Relaxed structures from a DFT study of atomic Cl adsorbed on Si-terminated PtSi(011) (axes b < a < c)

They can include metastable forms and reference structures, such as a clean host or a free molecule. Learned potentials proposed many of the starting structures, and made any amorphous part.

A slab (ClPt48Si48), relaxed in rev-vdW-DF2 with the first 48 atoms held:
97
Lattice="13.2958 0 0 -5.9615 11.8844 0 0 0 22.5" pbc="T T F"
Si 6.135 1.099 6
Si 12.101 1.52 6
Si 1.321 4.07 6
Si 7.286 4.491 6
Si -3.494 7.041 6
Si 2.472 7.462 6
Si 4.988 10.012 6
Si -2.342 10.433 6
Pt 3.877 0.831 6.859
Pt 8.06 2.352 6.859
Pt -0.938 3.802 6.859
Pt 3.245 5.323 6.859
Pt 7.544 6.773 6.859
Pt -1.569 8.294 6.859
Pt 2.729 9.744 6.859
Pt 6.912 11.265 6.859
Pt 10.164 0.376 7.21
Pt 1.167 1.826 7.21
Pt 5.35 3.347 7.21
Pt 9.648 4.797 7.21
Pt 0.535 6.318 7.21
Pt 4.834 7.768 7.21
Pt -4.279 9.289 7.21
Pt 0.019 10.739 7.21
Si 7.906 0.108 8.069
Si 10.422 2.658 8.069
Si 3.091 3.079 8.069
Si 5.607 5.629 8.069
Si -1.723 6.051 8.069
Si 0.793 8.601 8.069
Si 6.758 9.022 8.069
Si -4.021 11.572 8.069
Si 4.608 0.151 9.099
Si 7.124 2.701 9.099
Si -0.206 3.122 9.099
Si 2.31 5.672 9.099
Si 8.275 6.093 9.099
Si -2.505 8.643 9.099
Si 3.461 9.065 9.099
Si 5.977 11.615 9.099
Pt 0.567 0.984 9.958
Pt 4.866 2.433 9.958
Pt 9.049 3.955 9.958
Pt 0.051 5.405 9.958
Pt 4.234 6.926 9.958
Pt 8.533 8.376 9.958
Pt -0.58 9.897 9.958
Pt 3.719 11.347 9.958
Pt 6.955 0.47 10.267
Pt 11.175 1.968 10.265
Pt 2.139 3.443 10.264
Pt 6.36 4.937 10.262
Pt -2.674 6.411 10.261
Pt 1.548 7.911 10.265
Pt 5.797 9.39 10.273
Pt -3.267 10.881 10.264
Si 2.846 1.301 11.12
Si 8.946 1.636 11.119
Si -1.968 4.269 11.119
Si 4.128 4.612 11.12
Si 6.505 7.24 11.095
Si -0.683 7.58 11.122
Si 1.7 10.211 11.122
Si 7.791 10.567 11.109
Si -0.427 1.234 12.284
Si 5.539 1.636 12.289
Si 8.055 4.185 12.282
Si 0.722 4.619 12.291
Si 3.245 7.161 12.293
Si 9.223 7.572 12.281
Si -1.58 10.136 12.287
Si 4.405 10.542 12.287
Pt 10.545 0.97 13.043
Pt 1.552 2.434 13.049
Pt 5.731 3.945 13.034
Pt 0.915 6.928 13.047
Pt -3.92 9.884 13.042
Pt 0.408 11.335 13.045
Pt 10.027 5.395 13.053
Pt 5.225 8.353 13.098
Pt 3.575 0.418 13.196
Pt 7.843 1.892 13.201
Pt -1.238 3.398 13.198
Pt 3.027 4.864 13.204
Pt 7.241 6.373 13.173
Pt -1.784 7.842 13.207
Pt 2.45 9.338 13.2
Pt 6.702 10.833 13.211
Si 7.484 8.674 14.094
Si 1.297 0.185 14.155
Si 3.823 2.712 14.168
Si 9.781 3.13 14.161
Si -0.994 5.686 14.168
Si 4.96 6.095 14.152
Si 0.162 9.087 14.156
Si 2.682 11.626 14.166
Cl 7.831 8.425 16.124
